Relaxed structures from a DFT study of interstitial H in amorphous In-Zn oxide (In:Zn = 5:1)

They can include metastable forms and reference structures, such as a clean host or a free molecule. Learned potentials proposed many of the starting structures, and made any amorphous part.

A periodic cell (HIn60O102Zn12, charge +1), relaxed in r2SCAN:
175
Lattice="13.2524 0 0 0 13.2524 0 0 0 13.2524" pbc="T T T"
O 2.04 6.74 0.013
In 6.683 9.712 0.022
O 4.364 2.259 0.113
H 9.35 9.053 0.177
In 7.475 6.464 0.296
O 4.627 9.872 0.271
Zn 4.212 11.717 0.387
O 6.399 4.697 0.496
In 10.178 11.618 0.581
O 11.35 2.865 0.719
O 8.801 0.012 0.812
O 6.064 12.583 0.773
O 1.801 4.1 0.904
Zn 9.742 4.342 1.099
O 6.96 8.173 1.35
O 1.482 9.274 1.287
O 8.588 10.465 1.378
O 3.107 12.965 1.368
O 11.73 10.238 1.488
In 10.127 1.412 1.721
In 13.036 11.996 1.736
In 4.847 1.014 1.758
In 1.684 2.192 1.77
In 12.661 4.543 1.852
In 2.327 5.901 1.884
O 10.895 7.658 1.923
In 12.919 8.313 1.917
O 8.384 5.75 2.1
O 11.12 12.824 2.057
O 8.809 2.989 2.218
In 6.991 4.128 2.42
O 3.503 7.624 2.386
In 7.333 11.994 2.446
O 0.623 0.55 2.543
O 0.36 6.333 2.585
Zn 10.174 9.586 2.632
O 10.848 4.768 2.867
O 6.001 2.373 2.998
O 3.266 1.82 3.089
O 0.404 3.27 3.144
Zn 7.329 8.604 3.092
In 2.306 9.358 3.286
O 0.939 11.276 3.297
In 2.481 12.808 3.381
In 9.88 6.575 3.458
O 5.616 12.989 3.477
O 8.425 0.007 3.646
O 3.02 5.011 3.7
O 3.539 10.974 3.723
O 10.933 1.674 3.764
O 6.857 10.411 3.913
O 5.761 4.889 3.971
O 9.131 8.493 3.962
O 0.125 8.864 3.974
In 4.33 3.284 4.189
In 9.801 3.419 4.203
In 4.38 6.879 4.159
O 10.776 10.676 4.208
In 13.014 1.446 4.251
In 10.327 12.822 4.298
Zn 1.218 4.45 4.471
O 6.399 7.548 4.47
In 6.842 1.105 4.663
In 12.843 10.836 4.841
In 5.216 11.361 4.866
O 8.867 5.401 4.968
O 2.802 8.205 5.074
O 1.781 0.589 5.156
O 11.24 7.14 5.214
O 12.289 12.932 5.242
O 8.309 2.456 5.364
In 0.123 7.441 5.451
Zn 7.032 9.072 5.54
In 6.875 5.688 5.589
O 0.312 2.909 5.69
In 10.381 9.123 5.715
O 5.132 1.821 5.839
O 1.073 5.703 5.921
O 10.725 3.891 6.097
O 3.348 3.782 6.157
O 4.818 6.259 6.222
O 1.241 10.537 6.18
O 6.466 12.657 6.196
O 9.694 12.872 6.323
O 5.337 9.506 6.489
O 3.821 11.754 6.49
In 2.05 2.231 6.596
In 10.078 5.827 6.686
In 3.15 9.584 6.708
O 8.545 9.71 6.651
In 1.851 12.459 6.711
O 11.716 10.499 6.753
In 2.875 5.979 6.892
In 8.153 11.782 6.978
In 9.129 2.742 7.248
O 6.791 4.221 7.233
O 7.555 6.952 7.205
In 12.307 3.309 7.318
In 11.506 12.843 7.34
In 4.996 3.295 7.403
In 4.878 0.126 7.481
O 0.18 8.123 7.468
O 10.512 7.616 7.721
In 5.52 7.749 7.711
O 2.779 0.758 7.875
O 11.125 1.703 7.875
O 3.335 7.804 7.958
In 0.104 10.188 8.073
O 0.233 12.625 8.056
O 0.827 2.712 8.377
O 9.372 4.629 8.383
O 12.5 5.055 8.441
In 8.674 8.352 8.397
O 3.002 4.875 8.672
O 2.17 10.151 8.703
O 8.589 1.59 8.821
O 5.348 1.817 8.818
In 12.309 7.08 8.859
In 7.335 5.305 8.987
O 7.752 11.767 8.955
O 6.78 8.878 9.173
O 5.564 6.363 9.315
In 1.094 4.576 9.39
O 4.716 12.389 9.392
O 10.926 12.469 9.368
In 1.113 0.959 9.495
Zn 7.121 2.132 9.813
In 6.14 10.825 9.807
In 2.461 8.315 9.853
In 10.393 1.362 9.952
O 8.63 6.667 9.993
O 0.925 6.793 10.029
O 9.518 9.459 10.048
O 12.688 10.06 10.062
Zn 4.028 5.59 10.216
O 4.498 9.713 10.301
In 2.987 11.188 10.439
In 9.277 11.575 10.374
O 7.173 3.927 10.605
In 9.945 5.11 10.573
Zn 5.455 7.952 10.638
O 1.31 12.471 10.609
In 4.408 0.845 10.67
O 2.627 1.843 10.667
O 12.466 1.065 10.786
O 11.364 6.865 10.786
O 10.822 3.281 10.879
In 12.501 12.107 10.894
Zn 8.339 8.235 11.077
O 3.703 7.283 11.207
In 11.285 9.095 11.224
O 9.132 0.21 11.282
O 0.749 4.171 11.389
O 6.29 1.376 11.477
O 4.106 4.229 11.462
O 2.07 9.554 11.633
O 7.279 11.087 11.718
O 10.822 11.134 11.924
In 0.462 6.33 12.043
O 3.624 12.547 11.958
In 12.477 2.758 12.149
O 6.764 7.896 12.059
In 5.82 3.434 12.234
In 2.56 3.201 12.326
In 7.435 13.179 12.476
Zn 1.804 13.197 12.558
O 9.34 5.507 12.745
O 9.595 8.492 12.668
O 12.633 8.251 12.762
Zn 0.616 9.936 12.833
O 1.054 1.72 13.037
O 0.268 11.867 12.969
In 3.192 8.432 13.13
O 12.279 5.352 13.218
In 10.879 6.875 13.23

A periodic cell (HIn60O102Zn12, charge +1), relaxed in HSE06:
175
Lattice="13.2524 0 0 0 13.2524 0 0 0 13.2524" pbc="T T T"
O 2.054 6.748 0.022
O 4.386 2.238 0.091
H 9.338 9.061 0.16
In 7.485 6.46 0.302
O 4.609 9.848 0.296
Zn 4.231 11.717 0.392
O 6.441 4.678 0.476
In 10.199 11.64 0.581
O 11.361 2.878 0.714
O 8.862 0.057 0.756
O 6.097 12.58 0.777
O 1.865 4.1 0.906
Zn 9.741 4.358 1.11
O 7.066 8.213 1.317
O 1.469 9.258 1.312
O 8.634 10.517 1.418
O 3.139 12.965 1.388
O 11.751 10.248 1.488
In 4.851 1.016 1.75
In 10.149 1.428 1.72
In 13.037 12.004 1.744
In 1.681 2.218 1.779
In 12.645 4.568 1.867
In 2.343 5.902 1.887
O 10.914 7.656 1.931
In 12.921 8.317 1.964
O 8.378 5.751 2.107
O 11.137 12.842 2.052
O 8.83 2.996 2.236
In 7 4.12 2.408
O 3.503 7.606 2.408
O 0.633 0.566 2.548
In 7.339 11.975 2.454
O 0.376 6.329 2.572
Zn 10.167 9.61 2.622
O 10.844 4.786 2.883
O 6.017 2.364 2.956
O 3.273 1.839 3.071
O 0.394 3.29 3.135
Zn 7.313 8.607 3.095
In 2.324 9.371 3.284
O 0.927 11.289 3.305
In 2.467 12.823 3.371
In 9.869 6.588 3.46
O 5.65 12.988 3.466
O 8.443 13.24 3.633
O 3.042 5.001 3.706
O 3.527 11.01 3.717
O 10.947 1.682 3.764
O 6.825 10.409 3.923
O 5.795 4.857 3.978
O 9.132 8.5 3.954
O 0.142 8.856 4.009
In 4.348 3.282 4.17
In 9.812 3.423 4.209
In 4.357 6.901 4.184
O 10.793 10.685 4.204
In 13.023 1.454 4.252
In 10.34 12.824 4.296
Zn 1.229 4.477 4.458
O 6.38 7.551 4.461
In 6.872 1.109 4.621
In 5.203 11.393 4.847
In 12.851 10.835 4.851
O 8.87 5.416 4.977
O 2.859 8.28 5.055
O 1.79 0.601 5.154
O 11.225 7.17 5.232
O 12.292 12.942 5.24
O 8.343 2.434 5.368
In 0.086 7.456 5.502
In 6.871 5.71 5.576
Zn 6.996 9.079 5.553
O 5.166 1.824 5.736
O 0.331 2.915 5.691
In 10.362 9.149 5.694
O 1.115 5.753 5.893
O 10.73 3.905 6.1
O 3.39 3.755 6.214
O 4.803 6.264 6.211
O 1.243 10.544 6.204
O 6.455 12.652 6.205
O 9.707 12.813 6.317
O 5.336 9.499 6.542
O 3.814 11.746 6.483
In 2.056 2.239 6.614
O 8.543 9.709 6.65
In 10.064 5.829 6.688
In 3.158 9.585 6.72
O 11.73 10.479 6.736
In 1.845 12.466 6.69
In 2.89 5.94 6.925
In 8.141 11.777 6.975
In 9.141 2.764 7.247
O 6.812 4.242 7.215
O 7.523 6.971 7.197
In 5.101 3.201 7.315
In 12.312 3.301 7.305
In 11.51 12.851 7.336
In 4.87 0.06 7.508
O 0.15 8.121 7.506
O 10.484 7.586 7.742
In 5.505 7.734 7.718
O 2.782 0.747 7.856
O 11.13 1.707 7.862
O 3.322 7.8 7.955
O 0.235 12.636 8.038
In 0.101 10.189 8.076
O 0.818 2.701 8.387
O 9.36 4.635 8.379
O 12.489 5.052 8.419
In 8.656 8.347 8.392
O 2.893 4.937 8.725
O 2.163 10.124 8.724
O 8.608 1.617 8.812
O 5.365 1.761 8.766
In 12.274 7.067 8.873
O 7.747 11.73 8.947
In 7.318 5.29 8.993
O 6.775 8.859 9.194
O 5.546 6.343 9.304
In 1.027 4.572 9.418
O 4.712 12.363 9.412
O 10.931 12.484 9.36
In 1.126 0.948 9.488
Zn 7.12 2.092 9.813
In 2.413 8.285 9.838
In 6.146 10.806 9.826
In 10.393 1.367 9.944
O 8.603 6.64 9.995
O 9.506 9.458 10.043
O 12.653 10.085 10.046
O 0.865 6.802 10.068
Zn 4.005 5.577 10.217
In 9.288 11.574 10.347
O 4.514 9.727 10.365
In 2.97 11.156 10.457
O 7.127 3.897 10.582
In 9.942 5.12 10.578
Zn 5.438 7.934 10.63
O 1.299 12.462 10.596
In 4.41 0.804 10.69
O 2.64 1.803 10.681
O 12.459 1.066 10.792
O 11.316 6.875 10.774
O 10.816 3.288 10.878
In 12.495 12.112 10.891
Zn 8.331 8.215 11.073
O 9.095 0.2 11.224
O 3.67 7.291 11.182
In 11.272 9.107 11.212
O 0.732 4.16 11.412
O 6.282 1.343 11.471
O 4.096 4.229 11.48
O 2.036 9.541 11.629
O 7.266 11.073 11.735
O 10.818 11.152 11.919
O 3.604 12.519 11.963
In 12.472 2.749 12.149
In 0.472 6.334 12.077
O 6.749 7.865 12.059
In 5.811 3.428 12.224
In 2.568 3.184 12.327
Zn 1.791 13.201 12.546
In 7.453 13.169 12.477
O 12.612 8.258 12.738
O 9.594 8.505 12.658
O 9.355 5.534 12.757
Zn 0.594 9.931 12.861
O 1.062 1.732 13.049
O 0.267 11.872 12.982
In 3.174 8.439 13.087
O 12.284 5.387 13.243
In 10.887 6.907 13.231
In 6.643 9.687 13.233

A periodic cell (HIn60O102Zn12, charge +1), relaxed in r2SCAN:
175
Lattice="13.2524 0 0 0 13.2524 0 0 0 13.2524" pbc="T T T"
O 4.349 2.228 0.045
O 12.299 5.508 0.032
In 7.131 9.641 0.048
In 7.498 6.426 0.35
Zn 4.386 11.628 0.396
O 6.408 4.661 0.527
O 4.93 9.763 0.597
In 10.178 11.585 0.607
O 8.968 0.098 0.746
O 11.452 2.915 0.725
O 6.116 12.683 0.776
O 1.813 4.202 0.913
Zn 9.802 4.35 1.098
O 1.422 9.308 1.406
O 3.165 12.842 1.375
O 7.1 8.129 1.507
O 11.688 10.249 1.535
O 8.539 10.587 1.453
In 4.833 0.993 1.707
In 10.272 1.426 1.7
In 1.653 2.27 1.776
In 2.438 6.023 1.845
In 13.036 11.975 1.765
In 12.725 4.643 1.869
O 10.902 7.661 1.996
In 12.88 8.354 1.958
O 8.44 5.647 2.091
O 8.893 2.95 2.21
O 11.126 12.784 2.153
In 7.041 4.027 2.423
O 0.643 0.575 2.526
O 3.739 7.776 2.53
Zn 5.542 8.712 2.503
In 7.178 11.904 2.487
O 0.484 6.412 2.592
Zn 10.104 9.571 2.624
O 6.035 2.264 2.937
O 10.912 4.776 2.898
H 8.108 8.279 2.862
O 3.262 1.826 3.032
O 0.403 3.305 3.163
In 2.21 9.394 3.345
O 0.893 11.329 3.374
In 2.493 12.819 3.377
In 9.87 6.554 3.459
O 5.522 12.929 3.528
O 8.765 8.421 3.616
O 6.413 10.206 3.604
O 3.034 5.046 3.672
O 8.34 13.031 3.745
O 10.952 1.649 3.784
O 3.435 10.956 3.867
O 5.801 4.712 4
O 0.051 8.898 4.033
In 4.352 3.201 4.182
In 9.84 3.408 4.193
In 13.031 1.429 4.264
In 4.222 6.782 4.341
O 6.226 7.421 4.333
O 10.7 10.533 4.302
In 10.302 12.779 4.305
Zn 1.222 4.476 4.472
In 6.84 1.03 4.646
In 12.8 10.841 4.89
O 8.865 5.4 4.952
Zn 7.21 8.953 4.975
In 5.162 11.287 4.952
O 2.562 8.108 5.12
O 1.796 0.617 5.155
O 11.165 7.222 5.21
O 8.339 2.391 5.306
O 12.27 12.918 5.255
In 6.865 5.677 5.521
In 0.236 7.486 5.498
O 0.304 2.902 5.707
O 5.146 1.773 5.788
O 1.05 5.668 5.966
In 10.49 9.131 5.957
O 10.707 3.93 6.1
O 3.377 3.753 6.182
O 1.224 10.538 6.239
O 6.441 12.584 6.218
O 4.795 6.136 6.293
O 5.212 9.404 6.251
O 9.693 12.798 6.342
O 8.472 9.624 6.471
O 3.802 11.734 6.594
In 2.03 2.255 6.652
In 10.024 5.87 6.693
In 3.106 9.561 6.695
In 1.853 12.481 6.7
O 11.743 10.57 6.861
In 2.844 5.895 6.993
In 8.14 11.689 6.951
In 9.089 2.778 7.208
O 6.885 4.163 7.174
O 7.579 6.915 7.16
In 5.097 3.219 7.333
In 12.292 3.349 7.321
In 11.511 12.869 7.362
In 4.884 0.073 7.542
O 0.16 8.167 7.532
In 5.533 7.762 7.559
O 10.461 7.685 7.731
O 2.786 0.77 7.89
O 11.135 1.72 7.85
O 3.323 7.784 7.932
O 0.264 12.627 8.081
In 0.142 10.26 8.162
O 0.798 2.731 8.421
O 9.397 4.648 8.39
In 8.567 8.386 8.407
O 12.468 5.098 8.457
O 8.611 1.631 8.792
O 5.381 1.777 8.802
O 2.917 4.87 8.771
O 2.251 10.127 8.764
In 7.346 5.28 8.94
In 12.263 7.127 8.904
O 7.773 11.737 8.941
O 6.618 8.964 9.034
O 5.593 6.365 9.208
O 10.989 12.507 9.394
In 1.17 0.969 9.53
In 1.008 4.591 9.47
O 4.735 12.359 9.464
Zn 7.152 2.103 9.822
In 2.368 8.254 9.789
In 10.428 1.403 9.925
O 8.602 6.677 9.932
O 9.489 9.495 9.993
In 6.217 10.873 9.968
O 0.881 6.796 10.112
O 12.718 10.069 10.131
Zn 4.112 5.565 10.164
In 9.321 11.617 10.365
Zn 5.62 7.961 10.533
In 3.052 11.175 10.486
O 7.124 3.925 10.565
In 9.983 5.146 10.563
O 2.7 1.897 10.653
O 1.382 12.482 10.652
In 4.433 0.829 10.76
O 12.521 1.09 10.798
O 11.316 6.907 10.768
O 10.869 3.31 10.869
O 4.705 9.843 10.882
O 3.803 7.34 11.012
In 12.563 12.138 10.95
O 9.118 0.289 11.19
Zn 8.567 8.091 11.19
In 11.25 9.167 11.293
O 6.323 1.39 11.492
O 0.758 4.216 11.478
O 4.114 4.375 11.577
O 2.114 9.538 11.621
O 7.458 11.149 11.786
O 10.859 11.236 11.934
O 3.687 12.51 12.038
In 12.518 2.764 12.147
O 6.844 7.865 12.075
In 5.823 3.455 12.221
In 0.564 6.425 12.183
In 2.587 3.231 12.331
In 7.536 0 12.511
O 9.362 5.514 12.732
O 9.669 8.611 12.668
Zn 1.891 13.151 12.704
O 12.7 8.287 12.791
In 3.562 8.529 12.788
Zn 0.715 9.896 12.895
O 1.127 1.727 13.05
O 0.335 11.844 13.018
O 2.294 6.91 13.247
In 10.83 6.989 13.242

A periodic cell (HIn60O102Zn12, charge +1), relaxed in HSE06:
175
Lattice="13.2524 0 0 0 13.2524 0 0 0 13.2524" pbc="T T T"
O 12.333 5.538 0.048
O 2.326 6.968 0.002
In 7.149 9.622 0.057
In 7.524 6.414 0.334
O 6.479 4.617 0.452
Zn 4.371 11.566 0.511
O 4.954 9.714 0.609
In 10.191 11.588 0.612
O 9.048 0.126 0.688
O 11.461 2.925 0.709
O 6.138 12.664 0.767
O 1.937 4.2 0.906
Zn 9.833 4.347 1.078
O 8.533 10.61 1.448
O 7.126 8.108 1.496
O 1.347 9.358 1.468
O 3.222 12.811 1.489
O 11.659 10.253 1.554
In 4.835 0.966 1.689
In 10.313 1.43 1.701
In 1.63 2.294 1.774
In 2.467 6.05 1.833
In 13.026 11.96 1.799
In 12.719 4.689 1.891
O 10.912 7.646 1.992
In 12.861 8.363 2.014
O 8.47 5.637 2.059
O 8.943 2.947 2.21
O 11.134 12.787 2.167
In 7.091 4.004 2.357
O 0.649 0.591 2.546
Zn 5.57 8.663 2.52
In 7.165 11.881 2.507
O 0.515 6.424 2.563
O 3.706 7.809 2.56
Zn 10.089 9.587 2.647
O 6.074 2.247 2.788
H 8.11 8.267 2.849
O 10.923 4.789 2.913
O 3.28 1.892 2.958
O 0.409 3.346 3.152
In 2.195 9.444 3.366
O 0.871 11.356 3.414
In 2.476 12.844 3.415
In 9.872 6.558 3.454
O 5.554 12.918 3.534
O 8.756 8.411 3.606
O 6.39 10.219 3.631
O 3.076 5.084 3.672
O 8.354 13.028 3.722
O 10.98 1.657 3.782
O 5.899 4.682 3.938
O 3.391 10.996 3.982
In 4.383 3.263 4.069
O 0.037 8.906 4.075
In 9.863 3.409 4.187
In 13.042 1.438 4.279
O 6.177 7.449 4.3
O 10.699 10.542 4.322
In 10.301 12.787 4.317
In 4.155 6.875 4.383
Zn 1.256 4.502 4.465
In 6.862 1.062 4.561
O 8.877 5.426 4.948
In 12.789 10.849 4.924
Zn 7.194 8.963 4.983
In 5.156 11.322 4.992
O 2.535 8.178 5.124
O 1.816 0.63 5.175
O 11.159 7.247 5.22
O 8.385 2.369 5.29
O 12.264 12.932 5.265
O 5.183 1.893 5.517
In 6.862 5.718 5.46
In 0.272 7.526 5.552
O 0.342 2.905 5.711
O 1.109 5.712 5.946
In 10.478 9.146 5.973
O 10.725 3.935 6.091
O 3.406 3.75 6.242
O 4.786 6.152 6.256
O 5.189 9.403 6.261
O 1.22 10.552 6.273
O 6.384 12.609 6.279
O 9.695 12.75 6.347
O 8.466 9.655 6.481
In 2.059 2.271 6.682
In 10.05 5.877 6.666
In 3.099 9.571 6.719
O 3.798 11.715 6.695
In 1.855 12.489 6.704
O 11.753 10.561 6.865
In 2.883 5.823 7.025
In 8.101 11.719 6.967
In 5.23 3.132 7.149
O 6.934 4.204 7.097
O 7.522 6.968 7.118
In 9.1 2.81 7.187
In 12.308 3.337 7.306
In 11.509 12.877 7.362
In 5.51 7.758 7.556
O 0.138 8.178 7.57
O 10.426 7.685 7.724
In 4.861 13.213 7.745
O 11.158 1.72 7.84
O 2.776 0.76 7.897
O 3.305 7.769 7.909
O 0.263 12.626 8.077
In 0.138 10.276 8.179
O 0.8 2.731 8.44
O 9.398 4.678 8.357
O 12.456 5.11 8.415
In 8.533 8.386 8.391
O 5.469 1.747 8.62
O 8.646 1.669 8.766
O 2.813 4.939 8.842
O 2.239 10.096 8.799
In 7.335 5.266 8.891
In 12.225 7.129 8.902
O 7.718 11.713 8.953
O 6.589 8.955 9.051
O 5.58 6.329 9.176
O 10.973 12.513 9.379
In 1.199 0.961 9.531
In 0.93 4.606 9.494
Zn 7.112 2.035 9.746
O 4.72 12.372 9.68
In 2.341 8.205 9.761
In 10.422 1.413 9.91
O 8.559 6.66 9.909
O 9.466 9.495 9.975
In 6.206 10.839 10.041
O 12.675 10.096 10.123
Zn 4.109 5.526 10.165
O 0.823 6.81 10.15
In 9.307 11.613 10.335
O 7.1 3.885 10.478
In 9.962 5.155 10.539
Zn 5.639 7.901 10.517
In 3.011 11.137 10.526
O 2.723 1.825 10.694
O 11.259 6.924 10.735
O 1.343 12.47 10.656
O 12.509 1.091 10.803
O 10.865 3.327 10.847
O 4.684 9.812 10.937
In 12.52 12.146 10.932
O 3.797 7.321 10.967
O 9.104 0.275 11.14
In 4.395 0.758 11.179
Zn 8.575 8.073 11.171
In 11.229 9.181 11.284
O 6.373 1.352 11.466
O 0.747 4.203 11.492
O 4.131 4.358 11.605
O 2.087 9.497 11.621
O 7.46 11.128 11.805
O 10.831 11.239 11.926
In 12.5 2.767 12.132
In 5.864 3.44 12.145
O 6.853 7.851 12.077
In 0.594 6.472 12.22
O 3.547 12.375 12.177
In 2.578 3.231 12.308
In 7.581 13.236 12.516
O 9.39 5.53 12.712
In 3.625 8.546 12.695
O 9.67 8.599 12.652
Zn 1.759 13.139 12.674
O 12.677 8.293 12.775
Zn 0.712 9.881 12.917
O 0.275 11.831 13.046
O 1.115 1.74 13.062
O 4.372 2.051 13.123
In 10.849 7.004 13.23

A periodic cell (HIn60O102Zn12, charge +1), relaxed in r2SCAN:
175
Lattice="13.2524 0 0 0 13.2524 0 0 0 13.2524" pbc="T T T"
In 6.829 9.697 0.027
O 4.38 2.285 0.108
In 7.497 6.486 0.323
O 4.745 9.898 0.251
Zn 4.271 11.726 0.376
O 6.411 4.708 0.49
In 10.089 11.593 0.572
O 11.365 2.876 0.733
O 8.794 0.054 0.819
O 6.05 12.7 0.791
O 1.842 4.114 0.885
Zn 9.721 4.341 1.159
H 10.336 8.134 1.265
O 1.515 9.314 1.3
O 3.098 12.953 1.348
O 6.905 8.153 1.378
O 8.472 10.568 1.48
O 11.595 10.167 1.593
In 10.146 1.415 1.706
O 10.871 7.434 1.701
In 12.977 11.974 1.744
In 4.813 1.045 1.767
In 1.651 2.219 1.761
In 12.637 4.568 1.832
In 12.896 8.337 1.821
In 2.311 5.929 1.866
O 8.371 5.74 2.119
O 11.069 12.782 2.07
O 8.795 2.976 2.248
In 6.97 4.123 2.422
O 3.5 7.661 2.372
O 0.593 0.555 2.521
O 0.317 6.38 2.494
In 7.258 12.068 2.488
Zn 10.026 9.874 2.781
O 10.839 4.791 2.88
O 5.968 2.388 3.034
O 3.231 1.841 3.084
O 0.383 3.3 3.127
Zn 7.302 8.652 3.096
In 2.254 9.373 3.297
O 0.883 11.29 3.31
In 2.453 12.804 3.357
In 9.845 6.58 3.468
O 5.55 13.012 3.519
O 8.368 0.035 3.711
O 2.991 5.054 3.676
O 10.923 1.687 3.755
O 3.493 10.979 3.756
O 5.723 4.925 3.934
O 9.168 8.522 3.883
O 0.04 8.88 3.939
O 6.838 10.437 3.956
In 4.377 6.912 4.129
In 13.004 1.446 4.236
In 4.296 3.316 4.19
In 9.781 3.427 4.21
O 10.695 10.764 4.359
In 10.277 12.905 4.364
Zn 1.225 4.438 4.482
O 6.415 7.564 4.473
In 6.779 1.136 4.723
In 12.805 10.855 4.87
In 5.179 11.366 4.899
O 8.841 5.394 4.97
O 1.761 0.553 5.145
O 2.731 8.199 5.073
O 11.209 7.139 5.192
O 12.264 12.957 5.266
O 8.296 2.462 5.382
In 0.106 7.468 5.429
In 6.834 5.682 5.569
Zn 7.018 9.093 5.551
O 0.307 2.897 5.667
In 10.389 9.093 5.788
O 5.064 1.851 5.909
O 1.038 5.723 5.902
O 3.253 3.803 6.076
O 10.746 3.881 6.086
O 4.783 6.309 6.18
O 1.207 10.535 6.192
O 6.455 12.674 6.221
O 5.292 9.509 6.441
O 9.668 12.97 6.399
In 2.045 2.191 6.55
O 3.811 11.756 6.528
In 10.045 5.792 6.7
In 3.113 9.588 6.705
O 8.537 9.704 6.657
In 1.846 12.447 6.728
In 2.845 6.019 6.847
O 11.705 10.514 6.812
In 8.154 11.785 6.973
In 9.207 2.618 7.228
O 6.612 4.252 7.189
O 7.562 6.943 7.196
In 12.336 3.315 7.315
In 11.518 12.825 7.367
In 4.871 0.174 7.489
In 4.804 3.387 7.504
O 0.139 8.139 7.454
O 10.488 7.595 7.702
In 5.499 7.779 7.685
O 2.779 0.763 7.875
O 11.166 1.699 7.891
O 3.325 7.807 7.947
In 0.1 10.184 8.13
O 0.246 12.624 8.086
O 9.286 4.528 8.316
O 0.866 2.705 8.351
O 12.602 5.049 8.406
In 8.673 8.35 8.452
O 3.151 4.809 8.592
O 2.175 10.159 8.712
In 7.305 5.356 8.833
O 8.619 1.57 8.854
O 5.33 1.875 8.85
In 12.331 7.046 8.852
O 7.78 11.766 8.955
O 6.757 8.899 9.103
In 1.2 4.561 9.348
O 5.579 6.396 9.296
O 4.752 12.426 9.4
O 10.948 12.457 9.396
In 1.128 0.968 9.511
Zn 7.107 2.128 9.754
In 6.165 10.843 9.81
In 2.562 8.337 9.881
In 10.424 1.298 9.977
O 8.68 6.574 9.984
O 1.079 6.752 9.971
O 9.547 9.45 10.058
O 12.729 10.099 10.139
Zn 4.073 5.621 10.227
O 4.517 9.724 10.251
In 3.024 11.22 10.432
In 9.287 11.545 10.393
O 7.345 3.958 10.578
In 9.431 4.676 10.638
Zn 5.571 7.984 10.633
In 4.423 0.877 10.682
O 2.645 1.87 10.654
O 1.347 12.49 10.652
O 12.506 1.079 10.798
O 11.58 6.998 10.78
O 10.787 3.192 10.912
In 12.533 12.125 10.936
O 3.824 7.301 11.225
Zn 8.596 8.08 11.197
O 9.138 0.184 11.297
O 0.831 4.172 11.342
In 11.325 9.133 11.331
O 4.184 4.168 11.366
O 6.323 1.437 11.467
O 2.18 9.568 11.65
O 7.301 11.126 11.734
In 0.561 6.367 11.995
O 6.889 7.906 12.04
O 10.839 11.179 11.962
O 3.669 12.57 11.961
In 12.512 2.816 12.146
In 5.863 3.433 12.247
In 2.601 3.217 12.317
In 7.436 13.214 12.482
Zn 1.841 13.192 12.615
O 9.265 5.341 12.742
O 9.787 8.387 12.694
In 10.914 6.655 12.828
O 12.778 8.255 12.831
Zn 0.71 9.937 12.803
O 1.074 1.735 13.028
O 0.28 11.844 13.004
O 12.38 5.253 13.117
O 2.143 6.748 13.231
In 3.291 8.454 13.18
